Relaxed crystal structures

NdP3O9·3H2O (P-6), relaxed in r2SCAN:
{"group": "P-6", "cell": {"a": 6.652, "c": 6.104}, "sites": [["Nd", "1a", 0, 0, 0], ["H", "6l", 0.0406, 0.4914, 0.1249], ["P", "3k", 0.385, 0.2774, 0.5], ["O", "3j", 0.0331, 0.3982, 0], ["O", "3k", 0.4763, 0.0964, 0.5], ["O", "6l", 0.2654, 0.2598, 0.2895]]}

Cs2BaP2O6 (R-3m), relaxed in r2SCAN:
{"group": "R-3m", "cell": {"a": 6.334, "c": 18.227}, "sites": [["Cs", "6c", 0, 0, 0.2306], ["Ba", "3a", 0, 0, 0], ["P", "6c", 0, 0, 0.4399], ["O", "18h", 0.134, 0.866, 0.5843]]}

Cs2BaP2O7 (R-3m), no spin, relaxed in r2SCAN:
{"group": "R-3m", "cell": {"a": 6.317, "c": 20.867}, "sites": [["Cs", "6c", 0, 0, 0.2346], ["Ba", "3a", 0, 0, 0], ["P", "6c", 0, 0, 0.4234], ["O", "18h", 0.134, 0.866, 0.5959], ["O", "3b", 0, 0, 0.5]]}

ZrP2O6F2 (P-3m1), relaxed in r2SCAN:
{"group": "P-3m1", "cell": {"a": 5.459, "c": 6.086}, "sites": [["Zr", "1a", 0, 0, 0], ["P", "2d", "1/3", "2/3", 0.2612], ["O", "6i", 0.1797, 0.8203, 0.1945], ["F", "2d", "1/3", "2/3", 0.5153]]}

Ba2NbO(PO4)2F (P1), relaxed in r2SCAN:
{"group": "P1", "cell": {"a": 6.252, "b": 8.677, "c": 5.232, "alpha": 97.66, "beta": 104.49, "gamma": 106.78}, "sites": [["Ba", "1a", 0.644, 0.252, 0.298], ["Ba", "1a", 0.3519, 0.5999, 0.7734], ["Nb", "1a", 0.9842, -0.0626, 0.0302], ["P", "1a", 0.2404, 0.1868, 0.6584], ["P", "1a", 0.7624, 0.6628, 0.4064], ["O", "1a", 0.2154, 0.0659, 0.3941], ["O", "1a", 0.7893, 0.7846, 0.6691], ["O", "1a", 0.209, 0.0773, 0.8683], ["O", "1a", 0.799, 0.7695, 0.1947], ["O", "1a", 0.4905, 0.3079, 0.7594], ["O", "1a", 0.5103, 0.5443, 0.3061], ["O", "1a", 0.0617, 0.2739, 0.6118], ["O", "1a", 0.937, 0.5723, 0.4549], ["O", "1a", 0.7993, 0.0558, 0.0179], ["F", "1a", 0.2106, 0.7994, 1.0452]]}
